Relaxed point defects in CdIn4As4Se (R3m)

Each is one defect in a periodic cell, named by the atoms that it adds and removes. Nearby atoms may have rearranged, and its site needn't be the most stable one. Unless it was free, the lattice is the bulk crystal's, which may come from another functional.

One Se vacancy (As28Cd7In28Se6), relaxed in HSE06+D3(BJ):
69
Lattice="8.5194 7.378 0 -19.1686 -3.689 0 0 -2.4593 17.4621" pbc="T T T"
Cd 2.282 3.587 0.047
Cd -8.545 0.184 0.051
As -2.041 3.742 2.308
As -6.376 3.704 2.537
As -12.772 0.003 2.563
As -8.515 -0.025 2.593
As -4.214 0.019 2.557
As 0.011 -0.003 2.564
As 2.113 3.709 2.591
In -4.174 2.522 3.296
In -10.659 -1.273 3.42
In -14.897 -1.223 3.436
In -6.34 -1.199 3.431
In -8.499 2.469 3.421
In -0.04 2.47 3.405
In 6.41 6.141 3.458
As -8.52 2.456 6.048
As -4.225 2.482 5.958
As -0.017 2.462 6.034
As -14.911 -1.237 6.068
As -10.652 -1.234 6.052
As -6.389 -1.23 6.057
As -2.153 -1.245 6.087
In -12.771 -2.476 6.932
In -8.523 -2.464 6.922
In -10.652 1.233 6.932
In -2.143 1.231 6.913
In 2.114 1.232 6.91
In -6.354 1.251 6.871
In 4.232 4.9 6.971
As -6.396 1.223 9.504
As -2.161 1.213 9.54
As 2.104 1.218 9.543
As -12.767 -2.488 9.565
As -8.542 -2.473 9.552
As -10.677 1.246 9.565
As 4.177 4.87 9.609
In -14.922 -3.701 10.394
In -12.808 -0.012 10.396
In -8.536 0.001 10.384
In -4.288 -0.024 10.416
In -0.027 0.025 10.457
In 2.036 3.633 10.528
In -2.12 3.65 10.465
As -14.949 -3.701 13.02
As -8.556 -0.02 13.012
As -4.284 -0.02 13.039
As 6.339 3.668 13.025
As -10.569 -3.797 13.101
As -0.039 0.131 13.097
As 1.888 3.565 13.191
In -17.116 -4.919 13.803
In -10.695 -1.303 13.792
In -6.416 -1.294 13.808
In -2.11 -1.242 13.845
In -4.279 2.475 13.849
In 4.163 2.473 13.816
In -0.145 2.38 14.601
Se -17.032 -4.945 16.424
Se -6.385 -1.259 16.431
Se -10.686 -1.239 16.416
Se 4.25 2.491 16.435
Se -2.092 -1.1 16.451
Se -4.138 2.415 16.453
Cd -1.594 1.542 17.129
Cd -12.805 -2.509 17.446
Cd -4.191 -2.403 17.448
Cd -0.041 -2.448 17.446
Cd -6.315 1.232 17.421

Ge in place of one As atom (As27Cd7GeIn28Se7, charge +1), relaxed in r2SCAN:
70
Lattice="-8.6385 -7.4811 0 2.1596 -11.2217 0 0 -2.4937 17.6947" pbc="T T T"
Cd -0.004 -7.473 -0.002
As -2.154 -11.129 2.534
As -6.483 -18.682 2.592
As -4.252 -14.866 2.581
As -6.496 -11.109 2.595
As -4.307 -7.413 2.599
As -0.044 -7.359 2.63
As -2.195 -3.633 2.59
In -6.465 -16.131 3.003
In -4.313 -12.349 3.394
In -0.016 -4.847 3.445
In -0.042 -12.38 3.488
In -2.161 -8.69 3.48
In -6.44 -8.634 3.511
In -4.284 -4.955 3.501
As -4.2 -12.211 6.044
As -0.014 -12.21 6.145
As -2.136 -8.558 6.135
As -0.139 -4.735 6.09
As -6.527 -8.507 6.166
As -4.322 -4.832 6.159
In -6.475 -13.175 6.753
In -2.122 -13.571 7.041
In -4.306 -9.752 7.002
In -0.055 -2.279 7.023
In -2.182 -6.12 7.069
In -4.264 -17.274 7.199
As -6.496 -15.725 7.163
In -0.071 -9.797 7.227
Ge -6.476 -14.274 9.414
As -4.31 -10.12 9.631
As 0.003 -2.593 9.646
As -2.153 -13.849 9.677
As -2.165 -6.35 9.707
As -4.237 -17.635 9.803
As -0.082 -10.162 9.82
In -6.48 -11.545 10.163
In -2.14 -3.853 10.536
In -6.46 -18.82 10.565
In -4.274 -15.131 10.561
In -2.22 -11.414 10.606
In -4.262 -7.678 10.609
In -0.024 -7.649 10.573
As -6.484 -11.377 12.947
As -6.479 -18.797 13.214
As -4.311 -15.047 13.207
As -4.296 -7.593 13.245
As 0.001 -7.575 13.223
As -2.159 -3.82 13.195
As -2.193 -11.316 13.251
In -6.473 -8.9 13.932
In -6.459 -16.305 14.043
In -2.149 -16.307 14.03
In -4.371 -12.556 14.019
In -0.004 -12.559 14.039
In 0.035 -5.066 13.983
In -2.132 -8.833 14.087
Se -6.48 -8.777 16.598
Se 0.007 -4.993 16.624
Se -6.472 -16.222 16.686
Se -2.157 -16.21 16.659
Se -4.354 -12.468 16.651
Se 0.011 -12.461 16.676
Se -2.166 -8.728 16.716
Cd -4.299 -17.497 17.633
Cd -2.168 -13.696 17.622
Cd -6.493 -13.714 17.678
Cd -8.627 -9.997 17.652
Cd -4.342 -9.984 17.682
Cd -2.152 -6.209 17.674

Ge in place of one As atom (As63Cd16GeIn64Se16, charge -1), relaxed in r2SCAN:
160
Lattice="-17.2769 0 0 -8.6385 -14.9623 0 -8.6385 4.9874 17.6947" pbc="T T T"
Cd -19.438 -11.22 0.018
Cd -15.121 -11.223 0.018
Cd -10.799 -11.218 0.011
Cd -6.485 -11.215 0.01
Cd -21.593 -7.484 0.027
Cd -17.276 -7.482 0.018
Cd -12.965 -7.485 0.026
Cd -8.643 -7.464 0.007
Cd -10.783 -3.75 0.006
Cd -6.497 -3.75 0.007
Cd -15.109 -3.74 0.01
Cd -2.166 -3.741 0.011
Cd -17.278 -0.001 0.014
Cd -12.955 -0.004 0.01
Cd -8.64 0.007 0.027
Cd -4.324 -0.009 0.011
As -23.758 -11.22 2.615
As -19.436 -11.22 2.621
As -15.122 -11.221 2.621
As -10.8 -11.222 2.616
As -21.593 -7.484 2.631
As -17.278 -7.485 2.621
As -12.964 -7.485 2.631
As -8.641 -7.482 2.618
As -19.438 -3.741 2.616
As -15.117 -3.74 2.615
As -10.8 -3.741 2.617
As -6.48 -3.741 2.618
As -17.279 0 2.617
As -12.959 0 2.615
As -8.641 0.006 2.632
As -4.322 -0.001 2.616
In -25.917 -12.467 3.481
In -21.597 -12.467 3.477
In -17.279 -12.466 3.493
In -12.961 -12.469 3.477
In -23.76 -8.727 3.484
In -19.436 -8.728 3.492
In -15.12 -8.729 3.493
In -10.798 -8.728 3.484
In -21.599 -4.986 3.484
In -17.278 -4.989 3.476
In -12.957 -4.987 3.483
In -8.64 -4.988 3.482
In -19.439 -1.247 3.48
In -15.118 -1.247 3.48
In -10.801 -1.249 3.483
In -6.481 -1.249 3.484
As -25.916 -12.467 6.138
As -21.594 -12.465 6.134
As -12.962 -12.466 6.134
As -23.758 -8.727 6.144
As -10.797 -8.728 6.145
As -21.598 -4.985 6.145
As -17.278 -4.991 6.133
As -12.958 -4.985 6.145
As -8.64 -4.987 6.143
As -19.438 -1.245 6.138
As -15.119 -1.246 6.138
As -10.801 -1.248 6.144
As -6.479 -1.247 6.145
As -17.278 -12.467 6.151
As -19.436 -8.727 6.151
As -15.118 -8.727 6.152
In -25.915 -9.977 7.015
In -21.598 -9.975 7.011
In -17.277 -9.974 7.017
In -12.957 -9.976 7.012
In -23.757 -6.233 7.009
In -19.437 -6.231 7.011
In -15.119 -6.231 7.012
In -10.799 -6.234 7.009
In -21.595 -2.491 7.014
In -17.278 -2.499 7.006
In -12.962 -2.492 7.015
In -8.64 -2.493 7.009
In -10.801 1.247 7.01
In -6.478 1.247 7.011
In -19.442 1.251 7.008
In -15.113 1.251 7.008
As -25.913 -9.979 9.673
As -21.599 -9.977 9.67
As -17.276 -9.975 9.675
As -12.951 -9.977 9.671
As -23.756 -6.233 9.669
As -19.437 -6.229 9.67
As -15.117 -6.23 9.671
As -10.797 -6.235 9.669
As -21.593 -2.49 9.672
As -17.278 -2.484 9.652
As -12.963 -2.493 9.674
As -8.64 -2.495 9.669
As -19.428 1.243 9.654
As -15.123 1.243 9.654
As -10.801 1.244 9.669
As -6.475 1.245 9.67
In -28.072 -11.235 10.55
In -23.754 -11.236 10.549
In -19.437 -11.224 10.538
In -15.114 -11.222 10.538
In -25.914 -7.485 10.536
In -21.594 -7.482 10.534
In -17.277 -7.479 10.538
In -12.959 -7.482 10.536
In -23.752 -3.737 10.536
In -19.426 -3.733 10.547
In -10.803 -3.739 10.537
In -21.583 0.008 10.547
In -12.968 0.006 10.548
In -8.637 0.002 10.534
In -15.132 -3.734 10.55
In -17.276 -0.001 10.603
As -28.059 -11.213 13.211
As -23.762 -11.213 13.21
As -19.437 -11.224 13.201
As -15.112 -11.223 13.201
As -25.915 -7.481 13.2
As -21.595 -7.484 13.197
As -17.277 -7.477 13.202
As -12.958 -7.481 13.198
As -23.757 -3.741 13.199
As -19.455 -3.737 13.209
As -15.107 -3.735 13.212
As -10.798 -3.743 13.2
As -21.6 -0.012 13.208
Ge -17.279 -0.004 13.2
As -12.953 -0.018 13.21
As -8.637 0 13.197
In -28.079 -8.73 14.043
In -23.75 -8.732 14.043
In -19.435 -8.73 14.044
In -15.117 -8.728 14.044
In -25.915 -4.988 14.042
In -21.595 -4.993 14.043
In -17.281 -4.972 14.035
In -12.965 -4.99 14.042
In -23.755 -1.241 14.043
In -19.388 -1.218 14.041
In -15.169 -1.215 14.045
In -10.795 -1.245 14.044
In -17.272 2.431 14.044
In -21.58 2.489 14.035
In -12.966 2.482 14.034
In -8.635 2.494 14.043
Se -32.395 -8.725 16.678
Se -28.075 -8.72 16.68
Se -23.756 -8.723 16.68
Se -19.439 -8.728 16.678
Se -30.233 -4.988 16.679
Se -25.916 -4.986 16.677
Se -21.603 -4.989 16.68
Se -17.281 -4.981 16.675
Se -19.462 -1.259 16.696
Se -15.098 -1.259 16.7
Se -28.071 -1.249 16.681
Se -23.76 -1.247 16.679
Se -25.915 2.494 16.678
Se -21.589 2.494 16.675
Se -17.277 2.522 16.698
Se -12.963 2.489 16.675

One interstitial H atom (As28Cd7HIn28Se7, charge +1), loosely relaxed in r2SCAN+rVV10:
71
Lattice="-8.5987 -7.4467 0 2.1497 -11.17 0 0 -2.4822 17.6174" pbc="T T T"
Cd -2.177 -11.166 0.001
Cd -6.455 -11.15 0.008
Cd -4.3 -7.438 -0.001
As -4.007 -14.687 2.509
As -6.456 -18.669 2.568
As -6.442 -11.141 2.602
As -2.114 -11.105 2.594
As -4.357 -7.421 2.595
As -0.082 -7.376 2.573
As -2.095 -3.721 2.589
H -5.126 -15.413 3.218
In -0.019 -12.441 3.477
In -4.259 -12.261 3.524
In -6.451 -8.691 3.523
In -2.211 -8.648 3.476
In -4.179 -4.986 3.511
In 0.047 -4.928 3.522
In -6.927 -16.383 3.634
As -4.318 -12.386 6.148
As -0.026 -12.377 6.122
As -2.179 -8.661 6.123
As -4.323 -4.933 6.137
As -0.046 -4.933 6.148
As -6.486 -16.111 6.185
As -6.479 -8.68 6.15
In -4.3 -17.379 6.986
In -6.485 -13.604 6.991
In -2.156 -13.63 7.005
In -4.309 -9.913 7.012
In -0.049 -9.921 7.039
In -2.181 -6.2 7.011
In -0.037 -2.459 7.013
As -4.321 -17.352 9.63
As -6.467 -13.637 9.634
As -2.168 -13.632 9.644
As -2.171 -6.186 9.649
As -4.319 -9.903 9.65
As -0.028 -9.912 9.667
As -0.021 -2.464 9.651
In -6.457 -18.606 10.498
In -4.31 -14.882 10.498
In -6.459 -11.164 10.495
In -2.172 -11.163 10.512
In -4.317 -7.429 10.507
In -0.012 -7.431 10.503
In -2.163 -3.713 10.506
As -6.463 -18.6 13.145
As -4.316 -14.882 13.15
As -6.464 -11.158 13.143
As -0.015 -14.883 13.153
As -2.171 -11.157 13.156
As -4.315 -7.427 13.153
As -0.017 -7.432 13.15
In -6.459 -16.13 13.983
In -2.158 -16.126 13.996
In -4.312 -12.409 13.988
In -0.007 -12.406 13.969
In -6.458 -8.685 13.971
In -2.159 -8.683 13.985
In -0.005 -4.959 13.985
Se -6.483 -16.115 16.613
Se -2.169 -16.13 16.619
Se -4.316 -12.397 16.611
Se -0.032 -12.41 16.595
Se -6.468 -8.702 16.601
Se -2.166 -8.673 16.609
Se -0.008 -4.955 16.607
Cd -4.351 -17.399 17.541
Cd 2.114 -13.639 17.582
Cd -0.021 -9.943 17.587
Cd -2.153 -6.193 17.611

One interstitial H atom (As28Cd7HIn28Se7, charge -1), loosely relaxed in r2SCAN+rVV10:
71
Lattice="-8.5987 -7.4467 0 2.1497 -11.17 0 0 -2.4822 17.6174" pbc="T T T"
As -6.463 -18.611 2.59
As -4.299 -14.891 2.572
As -6.453 -11.159 2.586
As -2.16 -11.164 2.578
As -0.011 -7.457 2.578
As -4.302 -7.446 2.584
As -2.157 -3.722 2.572
In -6.437 -16.131 3.447
In -4.298 -12.425 3.439
In -0.002 -12.419 3.443
In -4.299 -4.971 3.448
In 0.001 -4.978 3.423
In -6.451 -8.689 3.451
In -2.152 -8.696 3.454
As -6.45 -16.119 6.102
As -4.3 -12.41 6.091
As -0.001 -12.399 6.091
As -6.46 -8.679 6.102
As -2.169 -8.677 6.097
As -4.297 -4.964 6.102
As -0.002 -4.965 6.07
In -0.008 -9.917 6.949
In -4.295 -17.375 6.98
In -2.136 -13.655 6.958
In -6.449 -13.641 6.975
In -4.306 -9.94 6.963
In -2.131 -6.206 6.975
In -0.003 -2.5 6.955
As -4.305 -17.378 9.627
As -2.136 -13.65 9.598
As -6.463 -13.614 9.622
As -4.309 -9.941 9.603
As -0.015 -9.903 9.587
As -2.115 -6.218 9.618
As -0.013 -2.517 9.594
In -6.48 -18.651 10.415
In -4.301 -14.878 10.443
In -2.141 -11.175 10.476
In -4.269 -7.463 10.45
In -2.154 -3.749 10.513
In -6.446 -11.149 10.56
In 0.038 -7.459 10.565
As -6.594 -18.697 13.031
As -4.268 -14.774 13.073
As -2.161 -11.158 13.122
As -4.186 -7.483 13.078
As -6.496 -10.941 13.198
As 0.242 -7.506 13.203
As -2.197 -3.841 13.153
In -0.073 -12.535 13.921
In -4.382 -12.299 13.923
In -1.987 -8.659 13.911
In 0.064 -4.987 13.905
In -2.276 -16.222 13.997
In -6.099 -16.352 14.09
In -6.463 -8.321 14.09
H -4.424 -17.451 14.643
Se -2.148 -16.129 16.619
Se -4.302 -12.422 16.56
Se -0.012 -12.406 16.557
Se -2.174 -8.692 16.551
Se -0.017 -4.967 16.559
Se -6.495 -16.107 16.675
Se -6.471 -8.739 16.681
Cd -4.32 -17.388 17.574
Cd 2.096 -13.687 17.612
Cd -6.467 -13.602 17.609
Cd -2.145 -13.641 17.596
Cd -4.287 -9.964 17.605
Cd -0.051 -9.933 17.598
Cd -2.141 -6.223 17.589

One interstitial Mg atom (As28Cd7In28MgSe7, charge +2), relaxed in r2SCAN+rVV10:
71
Lattice="-8.5987 -7.4467 0 2.1497 -11.17 0 0 -2.4822 17.6174" pbc="T T T"
Mg -6.452 -6.217 1.661
As -2.154 -11.188 2.548
As -6.439 -18.613 2.595
As -4.305 -14.924 2.592
As -6.464 -11.229 2.563
As -4.312 -7.452 2.597
As -0.041 -7.434 2.564
As -2.11 -3.723 2.565
In -0.049 -12.455 3.489
In -4.291 -12.374 3.49
In -6.442 -8.82 3.546
In -2.096 -8.753 3.494
In 0.002 -4.991 3.508
In -6.545 -16.095 3.557
In -4.198 -4.932 3.551
As -4.299 -12.446 6.113
As 0.015 -12.408 6.112
As -2.173 -8.697 6.118
As -0.006 -4.978 6.131
As -6.46 -16.143 6.162
As -6.451 -8.707 6.153
As -4.297 -4.972 6.156
In -4.295 -17.396 6.99
In -6.451 -13.662 7.001
In -2.126 -13.659 6.986
In -4.295 -9.974 6.991
In -0.017 -9.943 6.994
In -2.139 -6.23 7.001
In 0.001 -2.509 6.996
As -4.299 -17.389 9.626
As -6.447 -13.66 9.634
As -2.145 -13.658 9.62
As -4.301 -9.946 9.628
As -0.002 -9.94 9.629
As -2.152 -6.221 9.634
As 0 -2.491 9.632
In -6.442 -18.634 10.48
In -4.286 -14.912 10.466
In -6.444 -11.188 10.486
In -2.143 -11.19 10.477
In -4.295 -7.471 10.478
In 0.008 -7.466 10.475
In -2.143 -3.743 10.47
As -6.452 -18.62 13.138
As -4.297 -14.898 13.114
As -6.452 -11.188 13.143
As -2.145 -11.183 13.122
As -4.291 -7.457 13.137
As 0.002 -7.457 13.122
As -2.153 -3.736 13.118
In -6.436 -16.14 13.941
In -2.147 -16.147 13.942
In -4.282 -12.43 13.943
In 0.007 -12.439 13.944
In -6.44 -8.707 13.907
In -2.131 -8.715 13.944
In -0.006 -4.989 13.948
Se -6.473 -16.112 16.571
Se -2.125 -16.131 16.572
Se -4.308 -12.45 16.573
Se -0.03 -12.397 16.574
Se -6.453 -8.696 16.649
Se -2.118 -8.69 16.573
Se -0.02 -5.003 16.576
Cd -4.306 -17.24 17.549
Cd -2.153 -13.661 17.571
Cd 2.017 -13.733 17.554
Cd -6.462 -13.642 17.591
Cd -4.169 -10.012 17.556
Cd 0.02 -9.934 17.589
Cd -2.164 -6.231 17.593

One interstitial Mg atom (As28Cd7In28MgSe7), relaxed in r2SCAN+rVV10:
71
Lattice="-8.5987 -7.4467 0 2.1497 -11.17 0 0 -2.4822 17.6174" pbc="T T T"
Cd -2.114 -11.257 0.004
Cd -6.531 -11.154 0.003
Cd -2.156 -3.69 0.333
As -6.452 -18.614 2.589
As -4.303 -14.853 2.579
As -2.152 -11.165 2.604
As -6.455 -11.148 2.602
As -4.305 -7.43 2.579
As -0.02 -7.416 2.576
As -2.169 -3.698 2.854
In -6.45 -16.123 3.423
In -2.147 -8.678 3.442
In -4.296 -12.395 3.494
In -6.445 -8.679 3.474
In -4.363 -4.988 3.509
In 0.042 -4.973 3.511
In 0.005 -12.34 3.557
As -6.456 -16.119 6.097
As -4.302 -12.394 6.149
As -6.456 -8.675 6.13
As -2.133 -8.667 6.087
As -4.335 -4.98 6.141
As -0.003 -4.944 6.142
As -0.008 -12.376 6.198
In -4.324 -17.379 7.025
In -2.15 -13.682 7
In -6.459 -13.649 6.991
In -4.269 -9.896 6.97
In 0.006 -9.891 7.033
In -2.151 -6.202 6.963
In 0.005 -2.477 7.02
As -2.156 -13.734 9.648
As -6.519 -13.609 9.635
As -4.22 -9.86 9.612
As -2.148 -6.181 9.604
As -4.317 -17.357 9.675
As -0.013 -9.902 9.688
As 0.007 -2.477 9.676
In -6.357 -11.115 10.443
In -6.454 -18.617 10.515
In -4.386 -14.858 10.5
In -2.138 -11.257 10.461
In -4.272 -7.388 10.545
In -0.047 -7.428 10.586
In -2.113 -3.756 10.585
As -5.925 -10.766 13.046
As -4.864 -14.807 13.107
As -2.04 -11.7 13.086
As -6.456 -18.626 13.163
As -0.302 -7.401 13.24
As -4.147 -7.148 13.201
As -1.94 -3.937 13.238
In -2.462 -15.672 13.673
In -8.033 -12.217 13.676
In -2.344 -9.161 13.72
In -6.839 -16.21 14.037
In 0.2 -12.65 14.049
In -6.304 -8.364 14.03
In -4.304 -12.48 14.092
Mg -2.128 -6.14 14.895
Se -2.042 -16.176 16.449
Se -2.169 -8.538 16.452
Se -0.097 -5.03 16.454
Se -6.43 -16.128 16.627
Se -0.017 -12.368 16.645
Se -6.481 -8.702 16.626
Se -4.298 -12.406 16.693
Cd -4.216 -17.374 17.595
Cd -4.252 -9.846 17.596
Cd -0.046 -9.825 17.597
Cd -0.063 -2.558 17.605

One interstitial Cu atom (As28Cd7CuIn28Se7, charge -1), relaxed in r2SCAN+rVV10:
71
Lattice="-8.5987 -7.4467 0 2.1497 -11.17 0 0 -2.4822 17.6174" pbc="T T T"
Cd -6.442 -11.191 0.04
Cd -4.296 -7.435 0.041
Cd -0.015 -0.021 0.036
Cd -0.002 -7.457 0.079
As -6.459 -18.624 2.633
As -4.288 -14.894 2.551
As -6.439 -11.167 2.632
As -2.16 -11.188 2.557
As -4.299 -7.428 2.635
As -2.173 -3.703 2.555
As -0.01 -7.437 2.658
In -6.428 -16.135 3.443
In -2.153 -8.722 3.448
In -0.017 -4.941 3.442
In -4.284 -12.443 3.464
In -0.016 -12.421 3.474
In -6.437 -8.69 3.472
In -4.291 -4.949 3.481
As -6.451 -16.126 6.099
As -4.307 -12.426 6.113
As -0.009 -12.405 6.125
As -6.441 -8.674 6.12
As -2.151 -8.699 6.105
As -4.305 -4.954 6.127
As -0.03 -4.942 6.096
In -4.305 -17.368 6.997
In -2.147 -13.654 7.014
In -6.476 -13.65 6.95
In -4.292 -9.95 6.953
In 0.01 -9.93 6.986
In -2.148 -6.223 6.981
In 0.012 -2.473 6.959
As -4.266 -17.326 9.634
As -6.555 -13.633 9.602
As -4.275 -10.011 9.598
As -0.003 -9.939 9.647
As -2.191 -6.171 9.624
As 0.069 -2.411 9.608
As -2.156 -13.703 9.654
Cu -2.159 -16.123 10.436
In -6.41 -18.572 10.549
In -6.437 -11.178 10.521
In -0.071 -7.464 10.532
In -2.117 -11.221 10.555
In -4.289 -7.614 10.624
In -1.989 -3.638 10.646
In -4.457 -14.794 10.655
In -2.133 -16.137 12.993
As -6.416 -18.539 13.198
As -6.416 -11.162 13.174
As -2.105 -11.234 13.202
As -0.095 -7.463 13.187
As -4.422 -14.819 13.287
As -4.312 -7.592 13.255
As -2 -3.658 13.278
In -6.531 -16.08 14.079
In -4.288 -12.373 14.087
In 0.096 -12.378 14.08
In -2.175 -8.78 14.087
In -6.484 -8.714 14.077
In 0.083 -4.998 14.058
Se -2.147 -16.142 16.247
Se -6.45 -16.167 16.688
Se -4.279 -12.403 16.695
Se -0.026 -12.41 16.691
Se -6.472 -8.68 16.686
Se -2.132 -8.674 16.692
Se 0.004 -4.998 16.672
Cd -4.121 -17.279 17.557
Cd -2.152 -13.871 17.564
Cd -2.319 -6.101 17.562

One interstitial Cu atom (As64Cd16CuIn64Se16, charge +1), relaxed in r2SCAN+rVV10:
161
Lattice="-17.1973 0 0 -8.5987 -14.8933 0 -8.5987 4.9644 17.6174" pbc="T T T"
Cu -23.638 -13.653 2.63
As -23.647 -11.182 2.586
As -15.049 -11.17 2.59
As -19.304 -11.148 2.562
As -10.795 -11.147 2.563
As -21.494 -7.456 2.589
As -17.195 -7.454 2.59
As -12.901 -7.455 2.59
As -8.601 -7.458 2.589
As -15.046 -3.783 2.563
As -19.338 -3.727 2.589
As -10.755 -3.729 2.588
As -6.449 -3.726 2.589
As -17.186 0 2.588
As -12.897 -0.002 2.588
As -8.6 0.003 2.589
As -4.29 0.002 2.59
In -25.904 -12.354 3.518
In -21.388 -12.355 3.523
In -17.183 -12.415 3.468
In -12.914 -12.416 3.468
In -23.645 -8.652 3.502
In -19.341 -8.678 3.468
In -15.048 -8.692 3.463
In -10.755 -8.679 3.469
In -21.499 -4.966 3.457
In -17.204 -4.985 3.469
In -12.889 -4.985 3.47
In -8.594 -4.968 3.458
In -15.039 -1.372 3.52
In -19.377 -1.268 3.505
In -10.705 -1.271 3.504
In -6.445 -1.246 3.458
As -25.807 -12.405 6.144
As -21.486 -12.406 6.147
As -17.193 -12.408 6.112
As -12.902 -12.409 6.113
As -23.646 -8.697 6.135
As -19.342 -8.686 6.113
As -15.047 -8.689 6.109
As -10.753 -8.687 6.113
As -21.495 -4.967 6.106
As -17.196 -4.972 6.114
As -12.898 -4.972 6.114
As -8.6 -4.967 6.107
As -15.045 -1.257 6.145
As -19.338 -1.238 6.138
As -10.754 -1.238 6.137
As -6.448 -1.24 6.106
In -25.808 -9.918 6.996
In -21.483 -9.917 6.997
In -17.192 -9.927 6.978
In -12.902 -9.928 6.978
In -23.646 -6.201 6.975
In -19.348 -6.206 6.98
In -15.047 -6.213 6.979
In -10.745 -6.207 6.98
In -21.501 -2.487 6.975
In -17.199 -2.503 6.997
In -12.892 -2.502 6.998
In -8.591 -2.487 6.977
In -19.364 1.245 6.996
In -15.048 1.239 6.969
In -10.73 1.246 6.997
In -6.449 1.238 6.98
As -25.796 -9.928 9.634
As -21.494 -9.928 9.635
As -17.196 -9.929 9.621
As -12.898 -9.929 9.621
As -23.646 -6.208 9.619
As -19.348 -6.206 9.623
As -15.047 -6.208 9.622
As -10.747 -6.206 9.624
As -21.495 -2.482 9.62
As -17.197 -2.485 9.635
As -12.896 -2.485 9.636
As -8.598 -2.482 9.621
As -19.349 1.241 9.635
As -15.047 1.24 9.614
As -10.745 1.241 9.635
As -6.449 1.24 9.623
In -27.948 -11.169 10.486
In -23.645 -11.173 10.483
In -19.342 -11.168 10.486
In -15.046 -11.171 10.479
In -25.795 -7.444 10.487
In -21.496 -7.444 10.487
In -17.197 -7.448 10.479
In -12.896 -7.448 10.479
In -23.645 -3.725 10.477
In -19.349 -3.726 10.487
In -15.046 -3.73 10.487
In -10.743 -3.726 10.488
In -21.499 -0.003 10.487
In -17.195 0 10.483
In -12.899 0 10.484
In -8.595 -0.003 10.488
As -27.943 -11.17 13.132
As -23.644 -11.172 13.13
As -19.346 -11.17 13.133
As -15.046 -11.173 13.127
As -25.793 -7.446 13.134
As -21.497 -7.446 13.134
As -17.198 -7.446 13.127
As -12.894 -7.446 13.127
As -23.645 -3.724 13.124
As -19.347 -3.723 13.134
As -15.046 -3.723 13.133
As -10.745 -3.723 13.135
As -21.496 -0.002 13.134
As -17.195 0.001 13.131
As -12.898 0.001 13.131
As -8.597 -0.002 13.134
In -27.943 -8.689 13.967
In -23.644 -8.69 13.973
In -19.346 -8.689 13.967
In -15.046 -8.689 13.953
In -25.791 -4.964 13.971
In -21.497 -4.964 13.971
In -17.196 -4.965 13.966
In -12.896 -4.965 13.967
In -23.645 -1.245 13.97
In -19.343 -1.241 13.972
In -15.046 -1.241 13.971
In -10.748 -1.241 13.973
In -21.494 2.481 13.967
In -17.194 2.481 13.971
In -12.896 2.481 13.972
In -8.597 2.481 13.967
Se -32.244 -8.686 16.579
Se -27.942 -8.69 16.59
Se -23.645 -8.69 16.594
Se -19.349 -8.689 16.589
Se -30.098 -4.961 16.589
Se -25.791 -4.962 16.59
Se -21.504 -4.961 16.59
Se -17.199 -4.961 16.589
Se -27.946 -1.241 16.594
Se -23.646 -1.249 16.59
Se -19.346 -1.241 16.593
Se -15.047 -1.241 16.591
Se -25.798 2.483 16.59
Se -21.493 2.481 16.59
Se -17.195 2.481 16.591
Se -12.897 2.481 16.591
Cd -30.092 -9.932 17.591
Cd -17.202 -9.93 17.591
Cd -27.947 -6.206 17.582
Cd -23.648 -6.211 17.615
Cd -19.352 -6.205 17.584
Cd -15.052 -6.2 17.59
Cd -25.798 -2.484 17.614
Cd -21.495 -2.483 17.614
Cd -17.196 -2.48 17.61
Cd -12.9 -2.48 17.61
Cd -23.647 1.237 17.583
Cd -19.343 1.239 17.609
Cd -15.047 1.239 17.613
Cd -10.751 1.239 17.61
Cd -17.195 4.959 17.611
Cd -12.899 4.959 17.611

One interstitial Be atom (As28BeCd7In28Se7), loosely relaxed in r2SCAN+rVV10:
71
Lattice="-8.5987 -7.4467 0 2.1497 -11.17 0 0 -2.4822 17.6174" pbc="T T T"
Cd -0.167 -7.508 0.025
Cd -6.536 -11.06 0.061
Cd -4.626 -14.674 0.203
As -6.439 -18.586 2.559
As -6.478 -11.162 2.643
As -2.182 -11.19 2.578
As -0.037 -7.464 2.61
As -4.319 -7.45 2.57
As -2.155 -3.705 2.563
As -4.302 -14.886 2.723
In 0.01 -12.4 3.421
In -6.478 -16.142 3.494
In -4.319 -12.39 3.527
In -6.453 -8.683 3.47
In -2.179 -8.709 3.456
In -4.256 -4.991 3.464
In -0.034 -4.984 3.462
As -6.472 -16.13 6.128
As -0.016 -12.376 6.067
As -6.476 -8.664 6.111
As -2.198 -8.679 6.102
As -4.302 -4.955 6.117
As -0.058 -4.965 6.108
As -4.332 -12.384 6.166
In -0.026 -2.48 6.938
In -4.299 -17.366 6.985
In -6.497 -13.65 6.959
In -2.144 -13.637 6.951
In -4.328 -9.903 7.018
In -0.037 -9.911 6.963
In -2.174 -6.228 7.037
As -4.346 -17.337 9.631
As -6.543 -13.64 9.587
As -2.158 -13.624 9.592
As -0.069 -9.86 9.592
As -0.026 -2.454 9.575
As -4.335 -9.874 9.67
As -2.177 -6.224 9.7
In -6.531 -18.588 10.405
In -4.349 -14.827 10.396
In -6.476 -11.175 10.432
In -2.152 -3.716 10.446
In -2.167 -11.159 10.477
In -4.365 -7.399 10.578
In -0.015 -7.446 10.664
As -6.576 -18.553 13.039
As -4.362 -14.778 13.028
As -6.494 -11.274 13.076
As -2.174 -11.116 13.121
As -1.993 -3.722 13.091
As 0.305 -7.684 13.269
As -4.368 -7.409 13.312
In -2.12 -15.907 13.726
In -6.668 -8.817 13.752
In -4.284 -12.361 13.943
In -0.042 -12.416 13.915
In -2.045 -8.591 13.906
In 0.033 -5.204 13.939
In -5.363 -16.722 14.514
Be -3.369 -17.904 15.399
Se -2.19 -16.304 16.48
Se -6.349 -8.538 16.491
Se -4.355 -12.417 16.571
Se -0.107 -12.448 16.556
Se -2.199 -8.657 16.561
Se -0.002 -4.823 16.564
Se -6.714 -16.014 16.693
Cd -2.257 -13.7 17.606
Cd 2.101 -13.513 17.587
Cd -4.297 -9.93 17.598
Cd -2.075 -6.191 17.589
